Relaxed structures from a DFT study of the etch step (*Ge)(*Si)SiCl2 + Cl2(g) → (*Si)SiCl3 + *GeCl (Cl2 breaking the Si-Ge back bond; once the site has reacted with 1 Cl2; Ge in place of one of the site's Si neighbours) on Si(100)-(2×1), with one Cl on each dimer atom

They can include metastable forms and reference structures, such as a clean host or a free molecule. Learned potentials proposed many of the starting structures, and made any amorphous part.

A slab (Cl10GeH16Si55), relaxed in r2SCAN+rVV10 with the first 32 atoms held:
82
Lattice="10.8715 0 0 0 10.8715 0 0 0 27.5" pbc="T T F"
H 0.805 0.805 6.004
H 6.24 0.804 6
H 1.913 1.913 6.004
H 7.35 1.914 6
H 3.523 3.523 6.004
H 8.958 3.522 6
H 4.63 4.63 6.004
H 10.068 4.632 6
H 0.804 6.24 6
H 6.241 6.241 6.004
H 1.914 7.35 6
H 7.348 7.348 6.004
H 3.522 8.958 6
H 8.959 8.959 6.004
H 4.632 10.068 6
H 10.066 10.066 6.004
Si 0 0 6.927
Si 5.436 0 6.927
Si 2.718 2.718 6.927
Si 8.154 2.718 6.927
Si 0 5.436 6.927
Si 5.436 5.436 6.927
Si 2.718 8.154 6.927
Si 8.154 8.154 6.927
Si 4.077 1.359 8.286
Si 9.513 1.359 8.286
Si 1.359 4.077 8.286
Si 6.795 4.077 8.286
Si 4.077 6.795 8.286
Si 9.513 6.795 8.286
Si 1.359 9.513 8.286
Si 6.795 9.513 8.286
Si 8.138 0.013 9.638
Si 0.004 2.72 9.629
Si 5.455 2.689 9.647
Si 8.158 5.422 9.638
Si 2.695 5.463 9.636
Si 0.026 8.133 9.644
Si 5.408 8.174 9.638
Si 2.733 0 9.671
Si 4.063 4.076 10.915
Si 6.765 6.793 10.936
Si 9.523 9.516 10.927
Si 1.371 1.397 10.994
Si 9.523 4.057 11.003
Si 6.791 1.333 11.069
Si 1.381 6.807 11.074
Si 4.076 9.502 11.078
Si 8.114 8.182 12.23
Si 2.703 2.832 12.333
Si 5.418 5.393 12.258
Si 0.028 10.845 12.276
Si 8.226 2.668 12.396
Si 10.831 5.44 12.383
Si 2.76 8.131 12.506
Si 5.426 10.858 12.486
Si 6.844 4.114 13.597
Si 9.435 6.848 13.618
Si 9.591 1.264 13.735
Si 3.978 1.436 13.707
Si 4.206 6.688 13.795
Si 1.321 9.547 13.778
Si 6.868 9.456 13.776
Ge 1.343 4.174 13.869
Si 5.462 2.79 14.907
Si 7.72 5.874 14.881
Si 10.341 8.579 14.888
Si 2.202 0.533 14.969
Si 0.455 2.215 14.996
Si 6.038 7.603 14.97
Si 8.717 10.314 14.966
Si 2.602 5.758 15.297
Cl 2.496 7.774 15.969
Cl 6.506 1.517 16.11
Cl 4.702 4.101 16.322
Cl 8.217 5.187 16.756
Cl 10.41 7.877 16.829
Cl 2.77 0.154 16.916
Cl 10.691 2.45 16.935
Cl 5.717 8.026 16.96
Cl 8.581 10.506 17.021
Cl 1.949 5.018 17.129

A slab (Cl12GeH16Si55), relaxed in r2SCAN+rVV10 with the first 32 atoms held:
84
Lattice="10.8715 0 0 0 10.8715 0 0 0 27.5" pbc="T T F"
H 0.805 0.805 6.004
H 6.24 0.804 6
H 1.913 1.913 6.004
H 7.35 1.914 6
H 3.523 3.523 6.004
H 8.958 3.522 6
H 4.63 4.63 6.004
H 10.068 4.632 6
H 0.804 6.24 6
H 6.241 6.241 6.004
H 1.914 7.35 6
H 7.348 7.348 6.004
H 3.522 8.958 6
H 8.959 8.959 6.004
H 4.632 10.068 6
H 10.066 10.066 6.004
Si 0 0 6.927
Si 5.436 0 6.927
Si 2.718 2.718 6.927
Si 8.154 2.718 6.927
Si 0 5.436 6.927
Si 5.436 5.436 6.927
Si 2.718 8.154 6.927
Si 8.154 8.154 6.927
Si 4.077 1.359 8.286
Si 9.513 1.359 8.286
Si 1.359 4.077 8.286
Si 6.795 4.077 8.286
Si 4.077 6.795 8.286
Si 9.513 6.795 8.286
Si 1.359 9.513 8.286
Si 6.795 9.513 8.286
Si 2.722 0.005 9.626
Si 8.132 0.026 9.638
Si 5.463 2.706 9.641
Si 2.693 5.446 9.643
Si 0.022 8.131 9.636
Si 5.429 8.148 9.625
Si 10.849 2.742 9.668
Si 8.177 5.411 9.663
Si 4.079 4.074 10.932
Si 9.515 9.516 10.908
Si 1.368 1.372 10.964
Si 6.788 6.783 10.957
Si 4.074 9.51 10.978
Si 6.812 1.383 11.07
Si 9.509 4.077 11.126
Si 1.341 6.773 11.065
Si 8.202 8.128 12.24
Si 10.823 0.03 12.251
Si 2.814 2.668 12.291
Si 5.36 5.471 12.289
Si 2.673 8.223 12.362
Si 5.476 10.795 12.356
Si 8.094 2.762 12.543
Si 0.041 5.411 12.527
Si 4.046 1.197 13.673
Si 4.126 6.951 13.662
Si 1.218 9.533 13.669
Si 6.933 9.488 13.656
Si 9.58 1.351 13.773
Ge 1.58 3.997 13.835
Si 6.57 4.168 13.807
Si 9.432 6.807 13.764
Si 2.203 0.355 14.914
Si 5.96 7.791 14.902
Si 10.318 8.644 14.94
Si 8.686 10.384 14.936
Si 0.57 2.15 14.999
Si 7.571 5.974 14.971
Si 5.211 2.637 15.086
Si 2.99 5.54 15.115
Cl 6.728 2.088 16.33
Cl 1.511 6.189 16.356
Cl 3.62 2.682 16.48
Cl 4.584 5.455 16.498
Cl 5.531 8.558 16.764
Cl 2.614 10.458 16.78
Cl 0.06 2.578 16.948
Cl 8.101 5.555 16.918
Cl 10.6 8.438 16.971
Cl 8.358 10.58 16.959
Cl 0.066 5.494 19.269
Cl 9.334 5.45 20.452

A slab (Cl12GeH16Si55), relaxed in r2SCAN+rVV10 with the first 32 atoms held:
84
Lattice="10.8715 0 0 0 10.8715 0 0 0 27.5" pbc="T T F"
H 0.805 0.805 6.004
H 6.24 0.804 6
H 1.913 1.913 6.004
H 7.35 1.914 6
H 3.523 3.523 6.004
H 8.958 3.522 6
H 4.63 4.63 6.004
H 10.068 4.632 6
H 0.804 6.24 6
H 6.241 6.241 6.004
H 1.914 7.35 6
H 7.348 7.348 6.004
H 3.522 8.958 6
H 8.959 8.959 6.004
H 4.632 10.068 6
H 10.066 10.066 6.004
Si 0 0 6.927
Si 5.436 0 6.927
Si 2.718 2.718 6.927
Si 8.154 2.718 6.927
Si 0 5.436 6.927
Si 5.436 5.436 6.927
Si 2.718 8.154 6.927
Si 8.154 8.154 6.927
Si 4.077 1.359 8.286
Si 9.513 1.359 8.286
Si 1.359 4.077 8.286
Si 6.795 4.077 8.286
Si 4.077 6.795 8.286
Si 9.513 6.795 8.286
Si 1.359 9.513 8.286
Si 6.795 9.513 8.286
Si 2.719 0.009 9.628
Si 8.131 0.026 9.638
Si 5.461 2.705 9.64
Si 2.692 5.445 9.645
Si 0.022 8.132 9.636
Si 5.426 8.15 9.625
Si 10.851 2.74 9.673
Si 8.182 5.409 9.658
Si 4.075 4.067 10.933
Si 6.795 6.782 10.943
Si 9.517 9.518 10.907
Si 1.371 1.372 10.978
Si 4.066 9.512 10.978
Si 6.81 1.384 11.069
Si 9.509 4.078 11.127
Si 1.34 6.773 11.066
Si 8.201 8.127 12.232
Si 10.823 0.024 12.26
Si 2.816 2.671 12.314
Si 5.376 5.463 12.266
Si 2.668 8.225 12.366
Si 5.469 10.799 12.353
Si 8.092 2.764 12.541
Si 0.038 5.415 12.531
Si 4.152 6.946 13.622
Si 6.93 9.491 13.641
Si 4.054 1.193 13.695
Si 1.21 9.526 13.69
Si 9.577 1.355 13.772
Si 6.569 4.169 13.804
Si 9.425 6.812 13.762
Ge 1.578 4.013 13.855
Si 2.199 0.354 14.925
Si 5.959 7.795 14.887
Si 8.67 10.392 14.929
Si 0.568 2.152 14.999
Si 7.566 5.978 14.967
Si 10.294 8.646 14.956
Si 5.213 2.649 15.103
Si 3.012 5.573 15.09
Cl 1.569 6.395 16.254
Cl 6.731 2.179 16.381
Cl 3.605 2.675 16.482
Cl 4.576 5.444 16.497
Cl 5.478 8.563 16.736
Cl 2.562 10.463 16.804
Cl 8.099 5.562 16.912
Cl 8.291 10.589 16.942
Cl 0.034 2.534 16.96
Cl 10.501 8.417 16.997
Cl 0.11 4.936 19.108
Cl 0.047 6.571 20.248

A slab (Cl12GeH16Si55), relaxed in r2SCAN+rVV10 with the first 32 atoms held:
84
Lattice="10.8715 0 0 0 10.8715 0 0 0 27.5" pbc="T T F"
H 0.805 0.805 6.004
H 6.24 0.804 6
H 1.913 1.913 6.004
H 7.35 1.914 6
H 3.523 3.523 6.004
H 8.958 3.522 6
H 4.63 4.63 6.004
H 10.068 4.632 6
H 0.804 6.24 6
H 6.241 6.241 6.004
H 1.914 7.35 6
H 7.348 7.348 6.004
H 3.522 8.958 6
H 8.959 8.959 6.004
H 4.632 10.068 6
H 10.066 10.066 6.004
Si 0 0 6.927
Si 5.436 0 6.927
Si 2.718 2.718 6.927
Si 8.154 2.718 6.927
Si 0 5.436 6.927
Si 5.436 5.436 6.927
Si 2.718 8.154 6.927
Si 8.154 8.154 6.927
Si 4.077 1.359 8.286
Si 9.513 1.359 8.286
Si 1.359 4.077 8.286
Si 6.795 4.077 8.286
Si 4.077 6.795 8.286
Si 9.513 6.795 8.286
Si 1.359 9.513 8.286
Si 6.795 9.513 8.286
Si 2.72 0.006 9.625
Si 8.132 0.026 9.639
Si 5.464 2.705 9.64
Si 2.693 5.446 9.645
Si 0.021 8.132 9.636
Si 5.428 8.149 9.625
Si 10.85 2.742 9.671
Si 8.178 5.41 9.661
Si 4.079 4.071 10.931
Si 9.516 9.517 10.91
Si 1.37 1.37 10.969
Si 6.791 6.782 10.951
Si 4.07 9.511 10.976
Si 6.812 1.384 11.071
Si 9.508 4.078 11.127
Si 1.338 6.773 11.066
Si 8.204 8.124 12.237
Si 10.821 0.032 12.257
Si 2.824 2.661 12.296
Si 5.363 5.471 12.28
Si 2.668 8.227 12.36
Si 5.473 10.796 12.352
Si 8.093 2.765 12.546
Si 0.038 5.412 12.53
Si 4.126 6.949 13.645
Si 6.928 9.483 13.644
Si 4.06 1.195 13.689
Si 1.217 9.537 13.677
Si 9.576 1.353 13.781
Ge 1.577 3.988 13.829
Si 6.569 4.176 13.807
Si 9.432 6.812 13.771
Si 2.207 0.357 14.924
Si 5.949 7.794 14.895
Si 10.312 8.655 14.949
Si 8.67 10.384 14.932
Si 0.57 2.15 15.006
Si 7.566 5.984 14.974
Si 5.233 2.642 15.098
Si 2.977 5.545 15.091
Cl 6.778 2.168 16.344
Cl 1.456 6.232 16.268
Cl 3.654 2.667 16.499
Cl 4.526 5.47 16.509
Cl 5.489 8.56 16.75
Cl 2.596 10.463 16.795
Cl 8.09 5.579 16.925
Cl 8.292 10.558 16.948
Cl 0.069 2.586 16.956
Cl 10.589 8.473 16.985
Cl 2.135 6.068 19.285
Cl 2.499 5.92 21.244

A slab (Cl12GeH16Si55), relaxed in r2SCAN+rVV10 with the first 32 atoms held:
84
Lattice="10.8715 0 0 0 10.8715 0 0 0 27.5" pbc="T T F"
H 0.805 0.805 6.004
H 6.24 0.804 6
H 1.913 1.913 6.004
H 7.35 1.914 6
H 3.523 3.523 6.004
H 8.958 3.522 6
H 4.63 4.63 6.004
H 10.068 4.632 6
H 0.804 6.24 6
H 6.241 6.241 6.004
H 1.914 7.35 6
H 7.348 7.348 6.004
H 3.522 8.958 6
H 8.959 8.959 6.004
H 4.632 10.068 6
H 10.066 10.066 6.004
Si 0 0 6.927
Si 5.436 0 6.927
Si 2.718 2.718 6.927
Si 8.154 2.718 6.927
Si 0 5.436 6.927
Si 5.436 5.436 6.927
Si 2.718 8.154 6.927
Si 8.154 8.154 6.927
Si 4.077 1.359 8.286
Si 9.513 1.359 8.286
Si 1.359 4.077 8.286
Si 6.795 4.077 8.286
Si 4.077 6.795 8.286
Si 9.513 6.795 8.286
Si 1.359 9.513 8.286
Si 6.795 9.513 8.286
Si 8.147 0.022 9.638
Si 10.858 2.725 9.632
Si 8.098 5.449 9.627
Si 2.71 5.461 9.647
Si 0.059 8.124 9.642
Si 5.408 8.155 9.642
Si 5.458 2.715 9.65
Si 2.744 10.843 9.67
Si 9.412 4.042 10.947
Si 9.568 9.532 10.894
Si 1.396 1.399 10.965
Si 4.129 4.146 10.958
Si 6.738 6.801 10.999
Si 6.783 1.348 11.058
Si 1.411 6.803 11.098
Si 4.057 9.426 11.088
Si 10.732 5.443 12.231
Si 8.179 8.197 12.187
Si 2.822 2.775 12.275
Si 0.064 10.86 12.26
Si 5.378 5.475 12.443
Si 5.45 10.79 12.394
Si 8.134 2.713 12.451
Si 2.785 8.084 12.635
Ge 1.139 3.952 13.538
Si 4.036 1.296 13.642
Si 9.454 6.849 13.598
Si 9.567 1.27 13.671
Si 6.952 9.502 13.68
Si 6.762 4.143 13.773
Si 1.329 9.552 13.787
Si 4.231 6.785 14.12
Si 2.208 0.532 14.95
Si 0.44 2.154 14.916
Si 7.779 5.927 14.939
Si 10.362 8.596 14.878
Si 8.756 10.363 14.922
Si 5.297 2.726 14.96
Cl 1.286 5.676 14.993
Si 6.209 7.762 15.006
Cl 3.587 3.546 15.837
Si 3.531 6.246 16.434
Cl 6.304 1.843 16.491
Cl 8.545 5.332 16.749
Cl 3.105 8.253 16.688
Cl 0.064 2.8 16.816
Cl 10.661 8.077 16.84
Cl 6.306 8.715 16.842
Cl 8.792 0.004 16.92
Cl 2.694 0.411 16.946
Cl 5.343 5.746 17.335
Cl 2.281 5.482 17.911

A slab (Cl12GeH16Si55), relaxed in r2SCAN+rVV10 with the first 32 atoms held:
84
Lattice="10.8715 0 0 0 10.8715 0 0 0 27.5" pbc="T T F"
H 0.805 0.805 6.004
H 6.24 0.804 6
H 1.913 1.913 6.004
H 7.35 1.914 6
H 3.523 3.523 6.004
H 8.958 3.522 6
H 4.63 4.63 6.004
H 10.068 4.632 6
H 0.804 6.24 6
H 6.241 6.241 6.004
H 7.348 7.348 6.004
H 1.914 7.35 6
H 3.522 8.958 6
H 8.959 8.959 6.004
H 4.632 10.068 6
H 10.066 10.066 6.004
Si 0 0 6.927
Si 5.436 0 6.927
Si 2.718 2.718 6.927
Si 8.154 2.718 6.927
Si 0 5.436 6.927
Si 5.436 5.436 6.927
Si 2.718 8.154 6.927
Si 8.154 8.154 6.927
Si 4.077 1.359 8.286
Si 9.513 1.359 8.286
Si 1.359 4.077 8.286
Si 6.795 4.077 8.286
Si 4.077 6.795 8.286
Si 9.513 6.795 8.286
Si 1.359 9.513 8.286
Si 6.795 9.513 8.286
Si 8.146 0.022 9.636
Si 10.858 2.724 9.631
Si 8.098 5.449 9.628
Si 2.71 5.46 9.648
Si 0.06 8.125 9.641
Si 5.408 8.153 9.641
Si 5.458 2.716 9.651
Si 2.746 10.842 9.669
Si 9.414 4.043 10.947
Si 9.569 9.531 10.892
Si 1.398 1.4 10.962
Si 4.13 4.146 10.958
Si 6.737 6.801 11.002
Si 6.783 1.347 11.057
Si 1.412 6.802 11.097
Si 4.056 9.425 11.087
Si 10.734 5.443 12.228
Si 8.182 8.198 12.186
Si 2.821 2.773 12.274
Si 0.064 10.861 12.256
Si 8.135 2.713 12.448
Si 5.377 5.474 12.448
Si 5.448 10.789 12.393
Si 2.787 8.084 12.634
Ge 1.14 3.952 13.534
Si 4.035 1.295 13.64
Si 9.455 6.849 13.596
Si 9.567 1.271 13.667
Si 6.953 9.503 13.678
Si 6.763 4.138 13.774
Si 1.33 9.552 13.782
Si 4.233 6.787 14.125
Si 2.206 0.533 14.946
Si 0.44 2.155 14.912
Si 7.782 5.924 14.937
Si 10.366 8.595 14.874
Si 8.759 10.362 14.916
Si 5.296 2.722 14.959
Cl 1.292 5.675 14.983
Si 6.217 7.758 15.002
Cl 3.59 3.549 15.831
Si 3.546 6.262 16.448
Cl 6.294 1.828 16.488
Cl 8.552 5.332 16.746
Cl 3.126 8.268 16.71
Cl 0.066 2.807 16.81
Cl 10.671 8.079 16.837
Cl 6.327 8.701 16.844
Cl 8.801 0.007 16.913
Cl 2.682 0.416 16.945
Cl 5.352 5.744 17.343
Cl 2.288 5.488 17.909
